Relaxed point defects in PbS (Fm-3m)

Each is one defect in a periodic cell, named by the atoms that it adds and removes. Nearby atoms may have rearranged, and its site needn't be the most stable one. Unless it was free, the lattice is the bulk crystal's, which may come from another functional.

One interstitial F atom (FPb27S27, charge +1), relaxed in r2SCAN+rVV10:
55
Lattice="8.9121 0 -8.9121 0 8.9121 -8.9121 8.9121 8.9121 0" pbc="T T T"
F 11.428 12.502 -15.578
S 8.882 8.819 -14.938
Pb 6.038 8.858 -14.856
S 14.821 14.796 -14.891
Pb 11.92 14.858 -14.874
Pb 9.125 11.835 -14.774
Pb 14.807 11.824 -14.773
S 11.806 10.771 -13.722
S 11.856 9.337 -12.18
Pb 6.029 6.014 -11.859
S 8.878 6.007 -11.922
S 5.916 8.947 -11.917
Pb 8.907 9.005 -11.906
S 14.846 11.933 -11.882
S 8.877 11.958 -11.859
S 11.834 15.092 -11.944
Pb 8.914 3.031 -11.848
Pb 6.047 11.944 -11.817
Pb 12.017 12.28 -11.461
Pb 11.902 3.062 -8.973
S 5.895 5.936 -8.952
S 11.847 5.955 -9
S 2.943 8.895 -9.046
S 8.891 8.915 -8.992
S 14.833 8.91 -8.953
S 8.881 14.866 -8.96
S 8.863 2.965 -8.943
Pb 3.005 5.917 -8.884
Pb 8.944 5.946 -8.886
Pb 6.018 8.923 -8.919
Pb 17.815 8.916 -8.914
S 5.926 11.883 -8.937
Pb 5.992 14.864 -8.872
Pb 6.041 2.973 -8.818
Pb 11.905 8.927 -8.847
Pb 8.899 11.898 -8.835
S 11.825 11.852 -8.669
Pb 3.054 8.476 -6.267
S 11.837 8.776 -6.122
S 6.021 2.898 -5.957
S 2.913 5.636 -6.001
S 8.882 5.899 -5.98
S 5.911 8.819 -5.995
Pb 3.145 2.854 -5.854
Pb 6.062 5.871 -5.913
Pb 8.9 8.876 -5.939
S 8.696 11.816 -5.943
Pb 8.89 14.782 -5.911
Pb 3.012 0.074 -2.966
Pb 3.017 5.958 -2.984
S 5.902 5.974 -3.006
Pb 6.007 8.967 -2.965
S 8.878 8.962 -3.034
S 2.926 3.208 -2.939
Pb 8.921 5.999 -2.941

One interstitial F atom (FPb64S64, charge -1), relaxed in r2SCAN+rVV10:
129
Lattice="-11.8828 0 11.8828 0 11.8828 11.8828 -11.8828 11.8828 0" pbc="T T T"
Pb -5.924 5.93 0.017
Pb -8.926 8.929 0.021
Pb -2.971 0.002 2.972
Pb -5.946 2.98 2.973
S -2.967 2.973 2.968
S -5.947 5.948 3.011
Pb -2.976 5.952 2.979
Pb -11.875 8.907 2.978
S -8.906 8.911 3.015
S -11.883 11.886 2.969
Pb -8.905 11.881 2.976
Pb -5.927 0.022 5.927
S -5.939 3.013 5.942
Pb -2.971 2.981 5.947
S -8.939 5.918 5.912
S -3.01 5.948 5.948
Pb -0.017 5.931 5.926
Pb -5.946 5.958 5.946
Pb -14.832 8.928 5.927
S -11.837 8.912 5.946
S -5.904 8.945 5.906
S -8.91 11.849 5.942
S -14.839 11.903 5.94
Pb -11.877 11.882 5.948
S -11.894 14.839 5.941
Pb -8.925 14.84 5.927
Pb -8.898 8.906 5.954
Pb -8.924 0.022 8.926
Pb -11.879 2.981 8.906
S -8.911 3.014 8.912
Pb -14.834 5.93 8.927
S -11.84 5.948 8.905
S -5.912 5.919 8.939
Pb -8.905 5.957 8.906
S -14.889 8.905 8.903
Pb -11.888 8.914 8.913
S -8.946 8.945 8.948
Pb -5.952 8.907 8.899
S -3.014 8.912 8.907
Pb -0.019 8.929 8.926
S -5.941 11.849 8.911
S -17.832 11.86 8.902
Pb -14.87 11.871 8.908
S -11.886 11.893 8.916
Pb -8.913 11.892 8.913
Pb -5.926 14.841 8.927
Pb -17.821 14.852 8.913
S -14.85 14.852 8.915
Pb -11.868 14.873 8.908
S -8.905 14.89 8.906
Pb -14.848 17.827 8.913
S -11.851 17.837 8.898
S -8.904 5.948 11.84
S -17.832 8.905 11.846
S -5.945 8.911 11.839
Pb -11.881 0.002 11.881
Pb -14.855 2.973 11.88
S -11.884 2.973 11.885
Pb -8.905 2.981 11.88
S -14.832 5.944 11.903
Pb -11.873 5.953 11.875
Pb -14.867 8.911 11.868
S -11.888 8.918 11.889
Pb -8.912 8.913 11.89
Pb -2.977 8.907 11.876
S -20.794 11.905 11.897
Pb -17.827 11.871 11.864
S -14.857 11.881 11.878
Pb -11.884 11.885 11.886
S -8.914 11.892 11.887
Pb -5.947 11.882 11.878
S -2.968 11.886 11.884
S -5.94 14.838 11.896
S -17.821 14.852 11.885
Pb -14.852 14.854 11.884
S -11.878 14.861 11.879
Pb -8.907 14.872 11.869
Pb -17.822 17.827 11.889
S -14.844 17.823 11.891
Pb -11.865 17.831 11.866
S -8.896 17.837 11.851
S -11.9 20.799 11.901
S -11.901 5.944 14.834
Pb -8.926 5.93 14.835
Pb -17.822 8.915 14.847
S -14.846 8.918 14.847
Pb -5.926 8.928 14.833
S -17.819 11.894 14.848
S -5.94 11.903 14.839
S -20.793 14.838 14.841
S -11.89 17.823 14.845
Pb -8.913 17.827 14.849
S -14.834 20.799 14.835
Pb -11.866 8.911 14.868
S -8.901 8.905 14.891
Pb -14.849 11.885 14.85
S -11.877 11.881 14.858
Pb -8.907 11.871 14.871
Pb -23.762 14.856 14.856
Pb -17.827 14.874 14.867
S -14.856 14.861 14.857
Pb -11.882 14.854 14.852
S -8.913 14.852 14.851
S -17.837 17.837 14.883
Pb -14.87 17.831 14.871
S -20.944 17.679 17.671
S -17.672 20.95 17.672
Pb -14.845 8.914 17.823
S -11.844 8.906 17.833
Pb -17.823 11.892 17.823
S -14.848 11.893 17.82
Pb -11.863 11.871 17.828
S -8.902 11.858 17.832
S -17.829 14.89 17.83
Pb -14.866 14.873 17.828
S -11.884 14.852 17.821
Pb -8.912 14.852 17.823
S -14.883 17.837 17.838
Pb -11.887 17.827 17.822
Pb -17.88 17.882 17.883
Pb -20.733 20.747 17.885
F -19.309 19.306 19.311
Pb -20.739 17.881 20.741
Pb -17.884 20.748 20.735
Pb -14.856 11.882 20.788
S -11.895 11.904 20.795
S -14.84 14.839 20.795
S -17.67 17.68 20.944
S -20.946 20.951 20.947
